Relaxed structures from a DFT study of Rh on Nb's site at the coherent twin boundary on (112) in Nb (Im-3m)

They can include metastable forms and reference structures, such as a clean host or a free molecule. Learned potentials proposed many of the starting structures, and made any amorphous part.

A guest at one site (Nb155Rh), relaxed in r2SCAN with the slip held:
156
Lattice="0 -9.3442 0 8.5832 4.6721 0 0 0 35.1298" pbc="T T T"
Nb 0.502 -7.008 0.676
Nb 3.365 -7.008 0.674
Nb 0.502 -2.336 0.674
Nb 3.359 -2.336 0.674
Nb 6.22 -2.336 0.674
Nb 6.229 2.336 0.67
Nb 2.414 -4.672 2.023
Nb 5.281 -4.673 2.016
Nb 8.138 -4.67 2.018
Nb 2.414 0 2.023
Nb 5.281 0.001 2.016
Nb 8.138 -0.002 2.018
Nb 1.455 -7.008 3.378
Nb 1.463 -2.336 3.382
Nb 4.322 -2.336 3.373
Nb 7.176 -2.336 3.377
Nb 4.328 2.336 3.354
Nb 7.185 2.336 3.375
Nb 0.503 -4.676 4.737
Nb 3.364 -4.672 4.738
Nb 6.222 -4.668 4.728
Nb 0.503 0.004 4.737
Nb 3.364 0 4.738
Nb 6.222 -0.004 4.728
Nb 2.41 -7.008 6.061
Nb 2.395 -2.336 6.067
Nb 5.251 -2.336 6.073
Nb 8.119 -2.336 6.099
Nb 5.23 2.336 6.055
Nb 8.124 2.336 6.072
Nb 1.425 -4.697 7.393
Nb 4.291 -4.682 7.402
Nb 7.157 -4.694 7.375
Nb 1.425 0.025 7.393
Nb 4.291 0.01 7.402
Nb 7.157 0.022 7.375
Rh 0.587 -7.008 8.687
Nb 3.413 -7.008 8.766
Nb 0.603 -2.336 8.777
Nb 3.445 -2.336 8.767
Nb 6.361 -2.336 8.751
Nb 6.328 2.336 8.764
Nb 2.011 -4.711 10.103
Nb 4.888 -4.673 10.112
Nb 7.744 -4.647 10.099
Nb 2.011 0.039 10.103
Nb 4.888 0.001 10.112
Nb 7.744 -0.025 10.099
Nb 0.009 -7.008 11.429
Nb 2.882 -7.008 11.526
Nb 0.005 -2.336 11.481
Nb 2.862 -2.336 11.491
Nb 5.733 -2.336 11.475
Nb 5.728 2.336 11.506
Nb 0.945 -4.686 12.791
Nb 3.816 -4.668 12.81
Nb 6.681 -4.658 12.811
Nb 0.945 0.014 12.791
Nb 3.816 -0.004 12.81
Nb 6.681 -0.014 12.811
Nb 1.924 -7.008 14.149
Nb 1.933 -2.336 14.141
Nb 7.662 2.336 14.146
Nb 4.791 -2.336 14.162
Nb 7.651 -2.336 14.159
Nb 4.804 2.336 14.167
Nb 0.028 -4.676 15.503
Nb 2.89 -4.672 15.501
Nb 5.754 -4.67 15.514
Nb 0.028 0.004 15.503
Nb 2.89 0 15.501
Nb 5.754 -0.002 15.514
Nb 0.986 -7.008 16.857
Nb 3.852 -7.008 16.863
Nb 0.985 -2.336 16.853
Nb 3.84 -2.336 16.863
Nb 6.699 -2.336 16.867
Nb 6.711 2.336 16.86
Nb 1.931 -4.673 18.205
Nb 4.792 -4.673 18.214
Nb 7.654 -4.672 18.213
Nb 1.931 0.001 18.205
Nb 4.792 0.001 18.214
Nb 7.654 0 18.213
Nb 0.018 -7.008 19.559
Nb 2.879 -7.008 19.553
Nb 0.017 -2.336 19.557
Nb 2.876 -2.336 19.555
Nb 5.738 -2.336 19.559
Nb 5.741 2.336 19.561
Nb 0.972 -4.672 20.911
Nb 3.832 -4.673 20.913
Nb 6.695 -4.673 20.915
Nb 0.972 0 20.911
Nb 3.832 0.001 20.913
Nb 6.695 0.001 20.915
Nb 1.928 -7.008 22.267
Nb 1.927 -2.336 22.268
Nb 4.788 -2.336 22.269
Nb 7.651 -2.336 22.269
Nb 4.788 2.336 22.271
Nb 7.649 2.336 22.271
Nb 0.042 -4.672 23.614
Nb 2.901 -4.672 23.613
Nb 5.763 -4.672 23.615
Nb 0.042 0 23.614
Nb 2.901 0 23.613
Nb 5.763 0 23.615
Nb 0.984 -7.008 24.94
Nb 3.844 -7.008 24.94
Nb 0.985 -2.336 24.939
Nb 3.845 -2.336 24.938
Nb 6.706 -2.336 24.94
Nb 6.706 2.336 24.942
Nb 1.824 -4.672 26.323
Nb 4.686 -4.672 26.323
Nb 7.547 -4.672 26.322
Nb 1.824 0 26.323
Nb 4.686 0 26.323
Nb 7.547 0 26.322
Nb 0.392 -7.008 27.687
Nb 3.254 -7.008 27.688
Nb 0.394 -2.336 27.688
Nb 3.256 -2.336 27.689
Nb 6.116 -2.336 27.689
Nb 6.115 2.336 27.688
Nb 2.412 -4.671 29.071
Nb 5.273 -4.672 29.071
Nb 8.135 -4.672 29.071
Nb 2.412 -0.001 29.071
Nb 5.273 0 29.071
Nb 8.135 0 29.071
Nb 1.469 -7.008 30.396
Nb 1.468 -2.336 30.397
Nb 4.33 -2.336 30.397
Nb 7.192 -2.336 30.396
Nb 4.33 2.336 30.396
Nb 7.19 2.336 30.395
Nb 0.496 -4.672 31.744
Nb 3.356 -4.672 31.743
Nb 6.218 -4.671 31.741
Nb 0.496 0 31.744
Nb 3.356 0 31.743
Nb 6.218 -0.001 31.741
Nb 2.403 -7.008 33.1
Nb 2.401 -2.336 33.099
Nb 5.262 -2.336 33.098
Nb 8.124 -2.336 33.097
Nb 5.264 2.336 33.096
Nb 8.123 2.336 33.096
Nb 1.446 -4.673 34.456
Nb 4.307 -4.672 34.452
Nb 7.169 -4.672 34.451
Nb 1.446 0.001 34.456
Nb 4.307 0 34.452
Nb 7.169 0 34.451

A guest at one site (Nb155Rh), relaxed in r2SCAN with the slip held:
156
Lattice="0 -9.3442 0 8.5832 4.6721 0 0 0 35.1298" pbc="T T T"
Nb 0.501 -7.007 0.667
Nb 3.362 -7.009 0.67
Nb 0.501 -2.338 0.667
Nb 3.362 -2.336 0.67
Nb 6.225 -2.33 0.673
Nb 6.225 2.33 0.673
Nb 2.427 -4.672 2.017
Nb 5.278 -4.672 2.013
Nb 8.134 -4.672 2.013
Nb 2.415 0 2.023
Nb 5.288 0 2.004
Nb 8.144 0 2.025
Nb 1.457 -7.008 3.369
Nb 1.457 -2.336 3.369
Nb 4.319 -2.334 3.379
Nb 7.186 -2.341 3.383
Nb 4.319 2.334 3.379
Nb 7.186 2.341 3.383
Nb 0.509 -4.672 4.731
Nb 3.373 -4.672 4.717
Nb 6.236 -4.672 4.724
Nb 0.514 0 4.716
Nb 3.358 0 4.718
Nb 6.196 0 4.72
Nb 2.386 -7.021 6.054
Nb 2.386 -2.323 6.054
Nb 5.255 -2.341 6.07
Nb 8.118 -2.337 6.055
Nb 5.255 2.341 6.07
Nb 8.118 2.337 6.055
Rh 1.445 0 7.325
Nb 1.439 -4.672 7.375
Nb 4.285 -4.672 7.371
Nb 7.198 -4.672 7.39
Nb 4.263 0 7.385
Nb 7.168 0 7.374
Nb 0.598 -7.036 8.727
Nb 0.598 -2.308 8.727
Nb 3.435 -7.009 8.754
Nb 3.435 -2.335 8.754
Nb 6.314 -2.336 8.752
Nb 6.314 2.336 8.752
Nb 2.017 -4.672 10.098
Nb 4.888 -4.672 10.12
Nb 7.71 -4.672 10.143
Nb 2.002 0 10.09
Nb 4.888 0 10.093
Nb 7.764 0 10.107
Nb 0.003 -7.011 11.48
Nb 2.86 -7.029 11.484
Nb 0.003 -2.333 11.48
Nb 2.86 -2.315 11.484
Nb 5.723 -2.333 11.497
Nb 5.723 2.333 11.497
Nb 0.951 -4.672 12.806
Nb 3.811 -4.672 12.813
Nb 6.665 -4.672 12.825
Nb 0.954 0 12.802
Nb 3.819 0 12.809
Nb 6.68 0 12.82
Nb 1.934 -7.012 14.149
Nb 1.934 -2.332 14.149
Nb 4.79 -2.334 14.157
Nb 7.655 -2.335 14.16
Nb 4.79 2.334 14.157
Nb 7.655 2.335 14.16
Nb 0.029 -4.672 15.509
Nb 2.89 -4.672 15.505
Nb 5.752 -4.672 15.513
Nb 0.03 0 15.511
Nb 2.888 0 15.513
Nb 5.749 0 15.514
Nb 0.985 -7.008 16.864
Nb 3.844 -7.008 16.866
Nb 0.985 -2.336 16.864
Nb 3.844 -2.336 16.866
Nb 6.707 -2.336 16.871
Nb 6.707 2.336 16.871
Nb 1.933 -4.672 18.21
Nb 4.795 -4.672 18.215
Nb 7.655 -4.672 18.219
Nb 1.931 0 18.212
Nb 4.794 0 18.215
Nb 7.656 0 18.214
Nb 0.019 -7.007 19.563
Nb 2.879 -7.007 19.559
Nb 0.019 -2.337 19.563
Nb 2.879 -2.337 19.559
Nb 5.741 -2.336 19.562
Nb 5.741 2.336 19.562
Nb 0.975 -4.672 20.916
Nb 3.835 -4.672 20.916
Nb 6.697 -4.672 20.918
Nb 0.975 0 20.917
Nb 3.835 0 20.916
Nb 6.697 0 20.918
Nb 1.931 -7.008 22.271
Nb 1.931 -2.336 22.271
Nb 4.791 -2.336 22.271
Nb 7.653 -2.336 22.273
Nb 4.791 2.336 22.271
Nb 7.653 2.336 22.273
Nb 0.042 -4.672 23.618
Nb 2.903 -4.672 23.616
Nb 5.764 -4.672 23.617
Nb 0.043 0 23.618
Nb 2.904 0 23.616
Nb 5.765 0 23.618
Nb 0.986 -7.008 24.943
Nb 3.847 -7.008 24.942
Nb 0.986 -2.336 24.943
Nb 3.847 -2.336 24.942
Nb 6.708 -2.337 24.943
Nb 6.708 2.337 24.943
Nb 1.827 -4.672 26.325
Nb 4.688 -4.672 26.324
Nb 7.549 -4.672 26.325
Nb 1.826 0 26.325
Nb 4.688 0 26.326
Nb 7.549 0 26.325
Nb 0.393 -7.009 27.69
Nb 3.253 -7.008 27.689
Nb 0.393 -2.335 27.69
Nb 3.253 -2.336 27.689
Nb 6.114 -2.337 27.689
Nb 6.114 2.337 27.689
Nb 2.411 -4.672 29.072
Nb 5.273 -4.672 29.075
Nb 8.134 -4.672 29.075
Nb 2.413 0 29.071
Nb 5.273 0 29.073
Nb 8.134 0 29.07
Nb 1.468 -7.008 30.398
Nb 1.468 -2.336 30.398
Nb 4.329 -2.336 30.398
Nb 7.19 -2.337 30.398
Nb 4.329 2.336 30.398
Nb 7.19 2.337 30.398
Nb 0.493 -4.672 31.743
Nb 3.355 -4.672 31.743
Nb 6.217 -4.672 31.745
Nb 0.495 0 31.742
Nb 3.358 0 31.741
Nb 6.217 0 31.741
Nb 2.401 -7.009 33.097
Nb 2.401 -2.335 33.097
Nb 5.261 -2.335 33.097
Nb 8.124 -2.336 33.097
Nb 5.261 2.335 33.097
Nb 8.124 2.336 33.097
Nb 1.45 -4.672 34.454
Nb 4.307 -4.672 34.453
Nb 7.166 -4.672 34.461
Nb 1.449 0 34.454
Nb 4.309 0 34.457
Nb 7.171 0 34.453

A guest at one site (Nb155Rh), relaxed in r2SCAN with the slip held:
156
Lattice="0 -9.3442 0 8.5832 4.6721 0 0 0 35.1298" pbc="T T T"
Nb 0.503 -7.008 0.675
Nb 3.363 -7.008 0.679
Nb 0.509 -2.336 0.68
Nb 3.37 -2.336 0.679
Nb 6.226 -2.336 0.672
Nb 6.235 2.336 0.654
Nb 2.415 -4.672 2.024
Nb 5.274 -4.674 2.025
Nb 8.145 -4.666 2.025
Nb 2.415 0 2.024
Nb 5.274 0.002 2.025
Nb 8.145 -0.006 2.025
Nb 1.473 -7.008 3.389
Nb 1.457 -2.336 3.384
Nb 4.319 -2.336 3.363
Nb 7.186 -2.336 3.374
Nb 4.311 2.336 3.361
Nb 7.151 2.336 3.359
Nb 0.5 -4.674 4.716
Nb 3.353 -4.694 4.723
Nb 6.223 -4.671 4.722
Nb 0.5 0.002 4.716
Nb 3.353 0.022 4.723
Nb 6.223 -0.001 4.722
Rh 2.389 -7.008 6.042
Nb 5.237 -2.336 6.042
Nb 5.22 2.336 6.046
Nb 2.388 -2.336 6.054
Nb 8.131 -2.336 6.051
Nb 8.116 2.336 6.058
Nb 1.437 -4.681 7.352
Nb 4.282 -4.686 7.371
Nb 7.153 -4.678 7.368
Nb 1.437 0.009 7.352
Nb 4.282 0.014 7.371
Nb 7.153 0.006 7.368
Nb 0.593 -7.008 8.733
Nb 3.419 -7.008 8.713
Nb 3.447 -2.336 8.736
Nb 6.344 -2.336 8.745
Nb 6.277 2.336 8.74
Nb 0.576 -2.336 8.759
Nb 2.034 -4.68 10.097
Nb 4.888 -4.67 10.092
Nb 7.76 -4.673 10.101
Nb 2.034 0.008 10.097
Nb 4.888 -0.002 10.092
Nb 7.76 0.001 10.101
Nb 0.015 -7.008 11.492
Nb 2.87 -7.008 11.485
Nb 0.011 -2.336 11.491
Nb 2.874 -2.336 11.478
Nb 5.74 -2.336 11.483
Nb 5.731 2.336 11.49
Nb 0.958 -4.673 12.814
Nb 3.819 -4.673 12.807
Nb 6.679 -4.668 12.81
Nb 0.958 0.001 12.814
Nb 3.819 0.001 12.807
Nb 6.679 -0.004 12.81
Nb 1.934 -7.008 14.154
Nb 1.933 -2.336 14.153
Nb 4.793 -2.336 14.15
Nb 7.653 -2.336 14.159
Nb 4.794 2.336 14.154
Nb 7.654 2.336 14.153
Nb 0.027 -4.673 15.513
Nb 2.888 -4.671 15.51
Nb 5.749 -4.672 15.51
Nb 0.027 0.001 15.513
Nb 2.888 -0.001 15.51
Nb 5.749 0 15.51
Nb 0.982 -7.008 16.869
Nb 3.844 -7.008 16.865
Nb 0.982 -2.336 16.867
Nb 3.843 -2.336 16.865
Nb 6.704 -2.336 16.869
Nb 6.705 2.336 16.867
Nb 1.929 -4.672 18.215
Nb 4.789 -4.672 18.213
Nb 7.651 -4.672 18.215
Nb 1.929 -0.001 18.215
Nb 4.789 0 18.213
Nb 7.651 0 18.215
Nb 0.014 -7.008 19.563
Nb 2.875 -7.008 19.562
Nb 0.014 -2.336 19.563
Nb 2.875 -2.336 19.563
Nb 5.735 -2.336 19.562
Nb 5.735 2.336 19.561
Nb 0.969 -4.672 20.919
Nb 3.831 -4.672 20.918
Nb 6.691 -4.672 20.917
Nb 0.969 0 20.919
Nb 3.831 0 20.918
Nb 6.691 0 20.917
Nb 1.925 -7.008 22.273
Nb 1.925 -2.336 22.274
Nb 4.787 -2.336 22.273
Nb 7.648 -2.336 22.273
Nb 4.786 2.336 22.273
Nb 7.647 2.336 22.274
Nb 0.038 -4.672 23.619
Nb 2.899 -4.672 23.619
Nb 5.76 -4.672 23.619
Nb 0.038 0 23.619
Nb 2.899 0 23.619
Nb 5.76 0 23.619
Nb 0.981 -7.008 24.944
Nb 3.842 -7.008 24.945
Nb 0.982 -2.336 24.945
Nb 3.844 -2.336 24.945
Nb 6.704 -2.336 24.944
Nb 6.704 2.336 24.945
Nb 1.824 -4.673 26.327
Nb 4.685 -4.672 26.328
Nb 7.547 -4.672 26.327
Nb 1.824 0.001 26.327
Nb 4.685 -0.001 26.328
Nb 7.547 0 26.327
Nb 0.395 -7.008 27.694
Nb 3.257 -7.008 27.692
Nb 0.396 -2.336 27.691
Nb 3.256 -2.336 27.693
Nb 6.118 -2.336 27.694
Nb 6.118 2.336 27.692
Nb 2.416 -4.672 29.077
Nb 5.277 -4.672 29.076
Nb 8.138 -4.672 29.075
Nb 2.416 0 29.077
Nb 5.277 0 29.076
Nb 8.138 0 29.075
Nb 1.474 -7.008 30.4
Nb 1.472 -2.336 30.401
Nb 4.333 -2.336 30.401
Nb 7.195 -2.336 30.402
Nb 4.336 2.336 30.401
Nb 7.196 2.336 30.4
Nb 0.502 -4.672 31.745
Nb 3.362 -4.672 31.748
Nb 6.222 -4.672 31.746
Nb 0.502 0 31.745
Nb 3.362 0 31.748
Nb 6.222 0 31.746
Nb 2.407 -7.008 33.106
Nb 2.409 -2.336 33.105
Nb 5.265 -2.336 33.102
Nb 8.126 -2.336 33.107
Nb 5.269 2.336 33.104
Nb 8.133 2.336 33.101
Nb 1.45 -4.672 34.458
Nb 4.311 -4.672 34.46
Nb 7.176 -4.675 34.458
Nb 1.45 0 34.458
Nb 4.311 0 34.46
Nb 7.176 0.003 34.458

A guest at one site (Nb155Rh), relaxed in r2SCAN with the slip held:
156
Lattice="0 -9.3442 0 8.5832 4.6721 0 0 0 35.1298" pbc="T T T"
Nb 0.5 -7.006 0.663
Nb 3.354 -7.031 0.674
Nb 0.5 -2.338 0.663
Nb 3.354 -2.314 0.674
Nb 6.223 -2.34 0.671
Nb 6.223 2.34 0.671
Nb 2.412 -4.672 2
Nb 5.261 -4.672 2
Nb 8.157 -4.672 2.006
Rh 2.406 0 2.001
Nb 5.246 0 1.998
Nb 8.145 0 2.005
Nb 1.46 -7.033 3.334
Nb 1.46 -2.312 3.334
Nb 4.31 -2.332 3.347
Nb 7.175 -2.333 3.343
Nb 4.31 2.332 3.347
Nb 7.175 2.333 3.343
Nb 0.497 -4.672 4.695
Nb 3.355 -4.672 4.685
Nb 6.241 -4.672 4.706
Nb 0.504 0 4.696
Nb 3.349 0 4.671
Nb 6.216 0 4.69
Nb 2.388 -7.01 6.026
Nb 2.388 -2.334 6.026
Nb 5.242 -2.331 6.027
Nb 8.113 -2.335 6.029
Nb 5.242 2.331 6.027
Nb 8.113 2.335 6.029
Nb 1.441 0 7.347
Nb 1.438 -4.672 7.356
Nb 4.297 -4.672 7.353
Nb 7.154 -4.672 7.372
Nb 4.299 0 7.358
Nb 7.163 0 7.362
Nb 0.598 -7.009 8.738
Nb 3.458 -7.009 8.741
Nb 0.598 -2.335 8.738
Nb 3.458 -2.335 8.741
Nb 6.317 -2.337 8.738
Nb 6.317 2.337 8.738
Nb 2.027 -4.672 10.106
Nb 4.887 -4.672 10.104
Nb 7.75 -4.672 10.105
Nb 2.029 0 10.102
Nb 4.893 0 10.106
Nb 7.753 0 10.104
Nb 0.01 -7.009 11.488
Nb 2.871 -7.01 11.488
Nb 0.01 -2.336 11.488
Nb 2.871 -2.335 11.488
Nb 5.732 -2.337 11.49
Nb 5.732 2.337 11.49
Nb 0.954 -4.672 12.815
Nb 3.815 -4.672 12.815
Nb 6.676 -4.672 12.816
Nb 0.955 0 12.812
Nb 3.817 0 12.816
Nb 6.678 0 12.815
Nb 1.929 -7.008 14.159
Nb 1.929 -2.336 14.159
Nb 4.79 -2.336 14.16
Nb 7.651 -2.337 14.16
Nb 4.79 2.336 14.16
Nb 7.651 2.337 14.16
Nb 0.025 -4.672 15.515
Nb 2.885 -4.672 15.516
Nb 5.747 -4.672 15.516
Nb 0.026 0 15.516
Nb 2.886 0 15.516
Nb 5.747 0 15.516
Nb 0.981 -7.008 16.872
Nb 3.842 -7.008 16.872
Nb 0.981 -2.336 16.872
Nb 3.842 -2.336 16.872
Nb 6.703 -2.336 16.872
Nb 6.703 2.336 16.872
Nb 1.928 -4.672 18.219
Nb 4.79 -4.672 18.219
Nb 7.651 -4.672 18.22
Nb 1.928 0 18.22
Nb 4.79 0 18.22
Nb 7.65 0 18.219
Nb 0.015 -7.008 19.568
Nb 2.876 -7.008 19.568
Nb 0.015 -2.336 19.568
Nb 2.876 -2.336 19.568
Nb 5.737 -2.336 19.568
Nb 5.737 2.336 19.568
Nb 0.971 -4.672 20.924
Nb 3.832 -4.672 20.924
Nb 6.693 -4.672 20.923
Nb 0.971 0 20.924
Nb 3.832 0 20.924
Nb 6.693 0 20.924
Nb 1.928 -7.008 22.28
Nb 1.928 -2.336 22.28
Nb 4.789 -2.336 22.28
Nb 7.65 -2.336 22.28
Nb 4.789 2.336 22.28
Nb 7.65 2.336 22.28
Nb 0.041 -4.672 23.625
Nb 2.902 -4.672 23.626
Nb 5.763 -4.672 23.625
Nb 0.041 0 23.626
Nb 2.903 0 23.625
Nb 5.763 0 23.625
Nb 0.985 -7.008 24.951
Nb 3.847 -7.008 24.952
Nb 0.985 -2.336 24.951
Nb 3.847 -2.336 24.952
Nb 6.708 -2.337 24.951
Nb 6.708 2.337 24.951
Nb 1.829 -4.672 26.335
Nb 4.69 -4.672 26.335
Nb 7.551 -4.672 26.335
Nb 1.829 0 26.332
Nb 4.691 0 26.334
Nb 7.552 0 26.333
Nb 0.399 -7.008 27.698
Nb 3.259 -7.009 27.701
Nb 0.399 -2.336 27.698
Nb 3.259 -2.335 27.701
Nb 6.119 -2.336 27.699
Nb 6.119 2.336 27.699
Nb 2.417 -4.672 29.085
Nb 5.277 -4.672 29.083
Nb 8.138 -4.672 29.089
Nb 2.417 0 29.085
Nb 5.279 0 29.086
Nb 8.142 0 29.082
Nb 1.473 -7.008 30.408
Nb 1.473 -2.336 30.408
Nb 4.333 -2.336 30.411
Nb 7.197 -2.335 30.408
Nb 4.333 2.336 30.411
Nb 7.197 2.335 30.408
Nb 6.227 0 31.736
Nb 0.503 -4.672 31.756
Nb 3.364 -4.672 31.756
Nb 6.221 -4.672 31.751
Nb 0.496 0 31.756
Nb 3.358 0 31.762
Nb 2.4 -7.01 33.112
Nb 2.4 -2.334 33.112
Nb 5.259 -2.334 33.115
Nb 8.128 -2.342 33.11
Nb 5.259 2.334 33.115
Nb 8.128 2.342 33.11
Nb 7.143 0 34.444
Nb 1.451 -4.672 34.464
Nb 4.309 -4.672 34.454
Nb 7.175 -4.672 34.457
Nb 1.46 0 34.484
Nb 4.304 0 34.455

A guest at one site (Nb155Rh), relaxed in r2SCAN with the slip held:
156
Lattice="0 -9.3442 0 8.5832 4.6721 0 0 0 35.1298" pbc="T T T"
Rh 0.498 -7.008 0.657
Nb 3.334 -7.008 0.654
Nb 0.498 -2.336 0.657
Nb 3.348 -2.336 0.654
Nb 6.245 -2.336 0.66
Nb 6.231 2.336 0.66
Nb 2.407 -4.671 1.991
Nb 5.269 -4.676 1.989
Nb 8.138 -4.649 1.985
Nb 2.407 -0.001 1.991
Nb 5.269 0.004 1.989
Nb 8.138 -0.023 1.985
Nb 1.439 -7.008 3.314
Nb 1.451 -2.336 3.334
Nb 7.18 -2.336 3.342
Nb 4.308 2.336 3.338
Nb 7.176 2.336 3.344
Nb 4.338 -2.336 3.353
Nb 0.5 -4.673 4.684
Nb 3.354 -4.678 4.684
Nb 6.223 -4.672 4.683
Nb 0.5 0.001 4.684
Nb 3.354 0.006 4.684
Nb 6.223 -0.001 4.683
Nb 2.385 -7.008 6.031
Nb 2.381 -2.336 6.032
Nb 5.238 -2.336 6.049
Nb 8.107 -2.336 6.025
Nb 5.245 2.336 6.035
Nb 8.102 2.336 6.032
Nb 1.441 -4.671 7.36
Nb 4.3 -4.67 7.359
Nb 7.164 -4.672 7.356
Nb 1.441 -0.001 7.36
Nb 4.3 -0.002 7.359
Nb 7.164 0 7.356
Nb 0.598 -7.008 8.738
Nb 3.459 -7.008 8.736
Nb 0.594 -2.336 8.74
Nb 3.454 -2.336 8.742
Nb 6.317 -2.336 8.738
Nb 6.319 2.336 8.742
Nb 2.028 -4.673 10.108
Nb 4.891 -4.672 10.108
Nb 7.751 -4.671 10.106
Nb 2.028 0.001 10.108
Nb 4.891 0 10.108
Nb 7.751 -0.001 10.106
Nb 0.012 -7.008 11.49
Nb 2.873 -7.008 11.49
Nb 0.009 -2.336 11.49
Nb 2.872 -2.336 11.49
Nb 5.733 -2.336 11.49
Nb 5.733 2.336 11.491
Nb 0.954 -4.672 12.816
Nb 3.815 -4.672 12.817
Nb 6.676 -4.672 12.816
Nb 0.954 0 12.816
Nb 3.815 0 12.817
Nb 6.676 0 12.816
Nb 1.929 -7.008 14.162
Nb 1.928 -2.336 14.162
Nb 4.79 -2.336 14.162
Nb 7.651 -2.336 14.162
Nb 4.79 2.336 14.163
Nb 7.651 2.336 14.162
Nb 0.025 -4.672 15.518
Nb 2.885 -4.672 15.518
Nb 5.747 -4.672 15.518
Nb 0.025 0 15.518
Nb 2.885 0 15.518
Nb 5.747 0 15.518
Nb 0.981 -7.008 16.874
Nb 3.842 -7.008 16.874
Nb 0.981 -2.336 16.873
Nb 3.842 -2.336 16.874
Nb 6.703 -2.336 16.874
Nb 6.703 2.336 16.873
Nb 1.929 -4.672 18.222
Nb 4.79 -4.672 18.222
Nb 7.651 -4.672 18.222
Nb 1.929 0 18.222
Nb 4.79 0 18.222
Nb 7.651 0 18.222
Nb 0.015 -7.008 19.57
Nb 2.876 -7.008 19.569
Nb 0.015 -2.336 19.571
Nb 2.876 -2.336 19.57
Nb 5.737 -2.336 19.57
Nb 5.737 2.336 19.57
Nb 0.971 -4.672 20.926
Nb 3.832 -4.672 20.926
Nb 6.694 -4.672 20.926
Nb 0.971 0 20.926
Nb 3.832 0 20.926
Nb 6.694 0 20.926
Nb 1.928 -7.008 22.282
Nb 1.928 -2.336 22.282
Nb 4.789 -2.336 22.281
Nb 7.65 -2.336 22.282
Nb 4.789 2.336 22.282
Nb 7.651 2.336 22.282
Nb 0.042 -4.672 23.628
Nb 2.903 -4.672 23.628
Nb 5.764 -4.672 23.627
Nb 0.042 0 23.628
Nb 2.903 0 23.628
Nb 5.764 0 23.627
Nb 0.984 -7.008 24.954
Nb 3.846 -7.008 24.953
Nb 0.987 -2.336 24.953
Nb 3.846 -2.336 24.952
Nb 6.706 -2.336 24.954
Nb 6.707 2.336 24.953
Nb 1.828 -4.673 26.338
Nb 4.688 -4.672 26.336
Nb 7.551 -4.671 26.335
Nb 1.828 0.001 26.338
Nb 4.688 0 26.336
Nb 7.551 -0.001 26.335
Nb 0.398 -7.008 27.706
Nb 3.262 -7.008 27.706
Nb 0.402 -2.336 27.704
Nb 3.26 -2.336 27.702
Nb 6.12 -2.336 27.707
Nb 6.125 2.336 27.701
Nb 2.415 -4.672 29.087
Nb 5.279 -4.674 29.084
Nb 8.138 -4.673 29.084
Nb 2.415 0 29.087
Nb 5.279 0.002 29.084
Nb 8.138 0.001 29.084
Nb 1.472 -7.008 30.419
Nb 1.477 -2.336 30.412
Nb 4.334 -2.336 30.408
Nb 7.194 -2.336 30.412
Nb 4.341 2.336 30.395
Nb 7.198 2.336 30.411
Nb 0.496 -4.673 31.76
Nb 3.356 -4.673 31.761
Nb 6.225 -4.667 31.76
Nb 0.496 0.001 31.76
Nb 3.356 0.001 31.761
Nb 6.225 -0.006 31.76
Nb 2.399 -7.008 33.102
Nb 2.404 -2.336 33.1
Nb 5.271 -2.336 33.105
Nb 8.14 -2.336 33.13
Nb 5.241 2.336 33.09
Nb 8.128 2.336 33.11
Nb 1.441 -4.695 34.459
Nb 4.31 -4.668 34.455
Nb 7.172 -4.673 34.452
Nb 1.441 0.023 34.459
Nb 4.31 -0.004 34.455
Nb 7.172 0.001 34.452
